Relaxed surfaces of MgGeN2 (Pna21)

Miller indices refer to the conventional cell with roughly a = 5.5 Å, b = 6.6 Å, c = 5.2 Å. A slab's termination, or an adsorbate's site, needn't be the most stable one. Unless it was free, the lattice is the bulk crystal's, which may come from another functional.

A (100) slab with H added as an adsorbate (8 Ge, 1 H, 8 Mg and 16 N atoms, net moment 1 μB), relaxed in RPBE with the first 20 atoms held:
33
Lattice="5.2679 0 0 0 6.7168 0 0 0 23.8432" pbc="T T F"
N 4.758 0.93 5.905
Mg 2.745 0.845 6.037
N 4.547 4.096 6.253
Ge 2.779 4.157 6.445
Ge 5.237 2.412 6.808
N 1.898 2.604 6.785
Mg 5.262 5.944 6.874
N 2.108 5.779 7.028
N 4.778 2.414 8.729
Mg 2.642 2.505 8.85
Ge 2.683 5.905 8.907
N 4.563 6.013 8.947
N 1.921 0.727 9.632
Ge 0.021 0.87 9.68
Mg 5.265 4.197 9.708
N 2.132 4.332 9.816
N 4.766 0.974 11.528
Mg 2.631 0.839 11.635
N 4.555 4.086 11.711
Ge 2.655 4.228 11.664
N 1.923 2.666 12.417
Ge 0.032 2.53 12.464
Mg 5.256 5.908 12.534
N 2.118 5.758 12.638
N 4.735 2.409 14.294
Mg 2.637 2.506 14.432
Ge 2.643 5.903 14.477
N 4.531 5.974 14.552
N 1.884 0.736 15.111
Mg 0.051 4.187 15.136
Ge 0.045 0.845 15.302
N 2.096 4.312 15.393
H 2.364 4.449 16.375

A (100) slab (8 Ge, 8 Mg and 16 N atoms), relaxed in RPBE with the first 20 atoms held:
32
Lattice="5.2679 0 0 0 6.7168 0 0 0 23.8432" pbc="T T F"
N 4.758 0.93 5.905
Mg 2.745 0.845 6.037
N 4.547 4.096 6.253
Ge 2.779 4.157 6.445
Ge 5.237 2.412 6.808
N 1.898 2.604 6.785
Mg 5.262 5.944 6.874
N 2.108 5.779 7.028
N 4.778 2.414 8.729
Mg 2.642 2.505 8.85
Ge 2.683 5.905 8.907
N 4.563 6.013 8.947
N 1.921 0.727 9.632
Ge 0.021 0.87 9.68
Mg 5.265 4.197 9.708
N 2.132 4.332 9.816
N 4.766 0.974 11.528
Mg 2.631 0.839 11.635
N 4.555 4.086 11.711
Ge 2.655 4.228 11.664
Ge 0.049 2.547 12.436
N 1.929 2.655 12.396
Mg 0.007 5.863 12.492
N 2.143 5.772 12.614
N 4.741 2.419 14.314
Mg 2.627 2.582 14.472
Ge 2.6 5.769 14.535
N 4.53 5.961 14.559
Ge 0.143 0.797 14.898
N 1.911 0.736 15.094
Mg 0.109 4.202 15.307
N 2.123 4.286 15.437

A (100) slab with CO added as an adsorbate (1 C, 16 Ge, 16 Mg, 32 N and 1 O atoms), relaxed in r2SCAN with the first 32 atoms held:
66
Lattice="5.1708 6.6069 0 -5.1708 6.6069 0 0 0 23.6725" pbc="T T F"
N -0.508 0.915 5.919
N -0.508 7.522 5.919
Mg -2.496 7.434 6.015
Mg 2.675 7.434 6.015
N -0.705 4.025 6.256
N -0.705 10.632 6.256
Ge -2.445 4.091 6.433
Ge 2.725 4.091 6.433
Ge -0.026 2.375 6.801
N 1.864 2.565 6.776
Ge -0.026 8.982 6.801
N 1.864 9.172 6.776
Mg -0.007 5.844 6.858
Mg -0.007 12.451 6.858
N -3.1 5.682 7.013
N 2.071 5.682 7.013
N -0.477 2.371 8.68
N -0.477 8.978 8.68
Ge -2.535 5.81 8.85
Ge 2.636 5.81 8.85
Mg -2.579 9.07 8.8
Mg 2.592 9.07 8.8
N -0.689 5.919 8.893
N 4.482 5.919 8.893
Ge 0.025 0.855 9.617
Mg 0 4.13 9.636
N -3.282 7.319 9.568
N 1.888 7.319 9.568
Ge 0.025 7.462 9.617
Mg 0 10.737 9.636
N -3.072 4.265 9.743
N 2.099 4.265 9.743
N -0.477 0.958 11.435
N -0.487 7.572 11.431
Ge -2.554 4.153 11.549
Ge 2.617 4.152 11.548
Mg -2.589 7.437 11.54
Mg 2.589 7.437 11.528
N -0.691 4.013 11.601
N -0.697 10.628 11.599
Ge 0.045 2.508 12.338
N 1.899 2.63 12.308
Ge 0.049 9.122 12.332
N 1.897 9.222 12.27
Mg -0.01 5.765 12.385
Mg 0.031 12.362 12.39
N -3.051 5.667 12.485
N 2.099 5.668 12.494
N -0.541 2.377 14.159
N -0.494 9.018 14.165
Ge 2.614 5.752 14.311
Mg -2.579 9.123 14.309
Mg 2.543 9.15 14.297
Ge -2.613 5.684 14.359
N -0.725 5.886 14.396
N 4.479 5.859 14.403
Ge 0.13 7.41 14.738
Ge 0.136 0.802 14.753
N -3.294 7.327 14.88
N 1.878 7.329 14.914
N 1.874 4.292 15.243
Mg -0.2 4.108 15.309
N -3.003 4.222 15.291
Mg 0.097 10.746 15.433
C 2.393 3.812 16.436
O -1.518 10.509 16.62

A (100) slab with CO added as an adsorbate (1 C, 16 Ge, 16 Mg, 32 N and 1 O atoms), relaxed in r2SCAN with the first 32 atoms held:
66
Lattice="5.1708 6.6069 0 -5.1708 6.6069 0 0 0 23.6725" pbc="T T F"
N -0.508 0.915 5.919
N -0.508 7.522 5.919
Mg -2.496 7.434 6.015
Mg 2.675 7.434 6.015
N -0.705 4.025 6.256
N -0.705 10.632 6.256
Ge -2.445 4.091 6.433
Ge 2.725 4.091 6.433
Ge -0.026 2.375 6.801
N 1.864 2.565 6.776
Ge -0.026 8.982 6.801
N 1.864 9.172 6.776
Mg -0.007 5.844 6.858
Mg -0.007 12.451 6.858
N -3.1 5.682 7.013
N 2.071 5.682 7.013
N -0.477 2.371 8.68
N -0.477 8.978 8.68
Ge -2.535 5.81 8.85
Ge 2.636 5.81 8.85
Mg -2.579 9.07 8.8
Mg 2.592 9.07 8.8
N -0.689 5.919 8.893
N 4.482 5.919 8.893
Ge 0.025 0.855 9.617
Mg 0 4.13 9.636
N -3.282 7.319 9.568
N 1.888 7.319 9.568
Ge 0.025 7.462 9.617
Mg 0 10.737 9.636
N -3.072 4.265 9.743
N 2.099 4.265 9.743
N -0.486 0.966 11.427
N -0.48 7.56 11.439
Ge -2.555 4.153 11.547
Mg -2.587 7.435 11.531
Mg 2.585 7.437 11.538
N -0.697 4.022 11.604
Ge 2.617 4.153 11.552
N -0.692 10.617 11.596
Ge 0.053 2.512 12.333
N 1.901 2.616 12.277
Ge 0.041 9.116 12.334
N 1.894 9.233 12.293
Mg 0.049 5.752 12.39
Mg -0.036 12.372 12.388
N -3.093 5.664 12.49
N 2.14 5.67 12.493
N -0.512 2.38 14.148
N -0.522 9.014 14.177
Ge -2.563 5.777 14.29
Mg 2.598 9.113 14.277
Mg -2.634 9.178 14.327
Ge 2.54 5.664 14.39
N -0.711 5.886 14.371
N 4.449 5.852 14.434
Ge 0.12 0.792 14.741
Ge 0.132 7.414 14.748
N -3.302 7.34 14.909
N 1.87 7.331 14.876
N -3.095 4.292 15.243
N 2.039 4.23 15.289
Mg -0.005 10.723 15.287
Mg -0.011 4.143 15.442
C -2.169 3.926 16.324
O 2.48 9.925 17.25

A (100) slab with CO added as an adsorbate (1 C, 16 Ge, 16 Mg, 32 N and 1 O atoms), relaxed in r2SCAN with the first 32 atoms held:
66
Lattice="5.1708 6.6069 0 -5.1708 6.6069 0 0 0 23.6725" pbc="T T F"
N -0.508 0.915 5.919
N -0.508 7.522 5.919
Mg -2.496 7.434 6.015
Mg 2.675 7.434 6.015
N -0.705 4.025 6.256
N -0.705 10.632 6.256
Ge -2.445 4.091 6.433
Ge 2.725 4.091 6.433
Ge -0.026 2.375 6.801
N 1.864 2.565 6.776
Ge -0.026 8.982 6.801
N 1.864 9.172 6.776
Mg -0.007 5.844 6.858
Mg -0.007 12.451 6.858
N -3.1 5.682 7.013
N 2.071 5.682 7.013
N -0.477 2.371 8.68
N -0.477 8.978 8.68
Ge -2.535 5.81 8.85
Ge 2.636 5.81 8.85
Mg -2.579 9.07 8.8
Mg 2.592 9.07 8.8
N -0.689 5.919 8.893
N 4.482 5.919 8.893
Ge 0.025 0.855 9.617
Mg 0 4.13 9.636
N -3.282 7.319 9.568
N 1.888 7.319 9.568
Ge 0.025 7.462 9.617
Mg 0 10.737 9.636
N -3.072 4.265 9.743
N 2.099 4.265 9.743
N -0.48 0.947 11.425
N -0.491 7.574 11.441
Ge -2.54 4.148 11.546
Ge 2.636 4.139 11.54
Mg -2.601 7.43 11.525
Mg 2.598 7.44 11.499
N -0.686 3.993 11.584
N -0.681 10.665 11.618
N 1.906 2.631 12.283
Ge 0.037 9.137 12.326
N 1.883 9.21 12.263
Ge 0.031 2.478 12.389
Mg -0.038 5.738 12.389
N 2.077 5.65 12.52
N -3.037 5.662 12.481
Mg 0.056 12.435 12.495
N -0.486 2.344 14.146
Ge 2.731 5.923 14.22
Mg -2.68 8.999 14.23
N -0.516 9.036 14.2
Mg 2.611 9.076 14.225
Ge -2.622 5.771 14.345
N -0.701 5.881 14.399
N 4.494 5.803 14.467
Ge 0.11 7.409 14.729
N -3.332 7.298 14.942
N 1.86 7.322 14.959
N -2.837 4.192 15.232
Mg -0.664 4.029 15.295
Mg 0.293 10.754 15.287
Ge 0.043 0.912 15.455
N 1.945 4.161 15.527
C 2.888 4.038 16.273
O -1.277 10.534 16.895

A (100) slab (8 Ge, 8 Mg and 16 N atoms), relaxed in r2SCAN:
32
Lattice="5.1635 0 0 0 6.5986 0 0 0 23.6682" pbc="T T F"
N 4.657 2.386 7.161
Mg 2.669 2.474 7.256
N 4.461 5.877 7.496
Ge 2.721 5.811 7.676
N 1.863 0.738 8.022
Ge 5.137 0.927 8.045
Mg 5.156 4.061 8.104
N 2.068 4.222 8.26
N 4.687 0.93 9.924
Mg 2.588 0.838 10.045
N 4.477 3.986 10.138
Ge 2.632 4.095 10.096
N 1.887 2.587 10.817
Ge 0.024 2.445 10.864
Mg 5.162 5.773 10.884
N 2.096 5.639 10.992
N 4.677 2.339 12.676
Mg 2.581 2.474 12.784
Ge 2.606 5.744 12.804
N 4.469 5.886 12.852
N 1.895 0.687 13.531
Ge 0.05 0.796 13.572
Mg 0.006 4.137 13.623
N 2.105 4.23 13.744
N 4.649 0.922 15.408
Mg 2.574 0.761 15.565
N 4.444 4.038 15.647
Ge 2.556 4.227 15.623
Ge 0.14 2.512 15.992
N 1.879 2.577 16.172
Mg 0.087 5.773 16.413
N 2.075 5.685 16.508

A (120) slab (16 Ge, 16 Mg and 32 N atoms), relaxed in r2SCAN:
64
Lattice="5.1635 0 0 0 12.8154 0 0 0 24.0936" pbc="T T F"
N 1.915 11.006 7.138
N 2.039 1.611 7.279
Mg 0.062 1.433 7.428
Mg 0.064 4.613 7.443
N 1.902 7.686 7.434
N 2.065 4.655 7.518
Ge 0.273 11.006 7.613
Ge 0.178 7.817 7.675
N 4.638 9.409 8.138
Mg 2.572 12.682 8.087
N 4.458 6.357 8.204
Mg 2.608 9.443 8.167
Ge 2.556 3.009 8.252
Ge 2.579 6.196 8.287
N 4.627 12.47 8.329
N 4.445 3.053 8.444
N 1.878 2.948 10.03
Ge 0.038 2.92 10.143
N 2.096 6.317 10.114
Mg 5.16 6.131 10.233
Mg 0.004 9.404 10.249
N 1.882 12.419 10.156
Ge 0.033 12.564 10.154
N 2.097 9.397 10.28
N 4.651 1.324 10.957
Mg 2.556 1.329 11.078
Mg 2.568 4.52 11.088
Ge 2.613 7.802 11.106
Ge 2.601 11.013 11.102
N 4.462 11.128 11.054
N 4.652 4.385 11.19
N 4.475 7.777 11.276
N 1.893 7.661 12.818
N 2.07 11.053 12.903
Mg 5.138 1.293 13.015
N 1.88 4.31 13.04
Ge 0.019 4.425 12.992
Ge 0.032 7.636 12.987
Mg 5.15 10.918 13.006
N 2.069 1.299 13.137
Mg 2.586 6.034 13.845
N 4.679 6.041 13.813
Ge 2.615 2.874 13.939
N 4.464 3.019 13.937
Mg 2.579 9.307 13.86
N 4.677 9.121 13.979
Ge 2.62 12.518 13.95
N 4.46 12.49 14.064
N 1.863 12.385 15.65
N 2.045 2.968 15.764
Ge 5.16 9.242 15.806
Ge 5.138 12.429 15.842
Mg 0.026 5.995 15.926
N 1.876 9.082 15.889
Mg 5.153 2.756 16.007
N 2.056 6.029 15.956
Ge 2.76 7.621 16.419
Ge 2.855 4.433 16.481
N 4.646 10.783 16.576
Mg 2.644 1.19 16.665
N 4.484 7.753 16.659
Mg 2.645 10.825 16.65
N 4.621 1.012 16.814
N 4.497 4.432 16.956

A (100) slab (12 Ge, 12 Mg and 24 N atoms), relaxed in r2SCAN with the first 22 atoms held:
48
Lattice="5.1635 0 0 0 6.5986 0 0 0 29.1612" pbc="T T F"
Ge 0.04 2.469 10.865
Mg 0 5.784 10.927
N 2.1 5.646 11.015
N 4.681 2.347 12.653
Mg 2.582 2.485 12.741
Ge 2.621 5.768 12.803
N 4.476 5.898 12.879
N 1.895 0.701 13.536
Ge 0.04 0.831 13.612
Mg 0 4.114 13.673
N 2.1 4.252 13.762
N 4.681 0.952 15.4
Mg 2.582 0.814 15.488
Ge 2.621 4.13 15.55
N 4.476 4 15.626
N 1.895 2.598 16.282
Ge 0.04 2.469 16.358
Mg 0 5.784 16.42
N 2.1 5.646 16.508
N 4.681 2.347 18.146
Mg 2.582 2.485 18.234
Ge 2.621 5.768 18.296
N 4.673 2.404 7.17
Mg 2.683 2.493 7.262
N 4.476 5.896 7.487
Ge 2.737 5.832 7.67
N 1.877 0.756 8.025
Ge 5.151 0.943 8.053
Mg 0.007 4.084 8.107
N 2.082 4.245 8.261
N 4.703 0.942 9.93
Mg 2.599 0.846 10.044
N 4.491 4.011 10.137
Ge 2.647 4.116 10.092
N 1.9 2.604 10.801
N 4.481 5.904 18.36
N 1.909 0.711 19.024
Ge 0.066 0.817 19.069
Mg 0.017 4.146 19.117
N 2.121 4.241 19.231
N 4.664 0.946 20.9
Mg 2.588 0.785 21.054
N 4.459 4.055 21.137
Ge 2.569 4.242 21.108
Ge 0.156 2.532 21.491
N 1.894 2.597 21.674
Mg 0.102 5.792 21.899
N 2.091 5.704 21.991
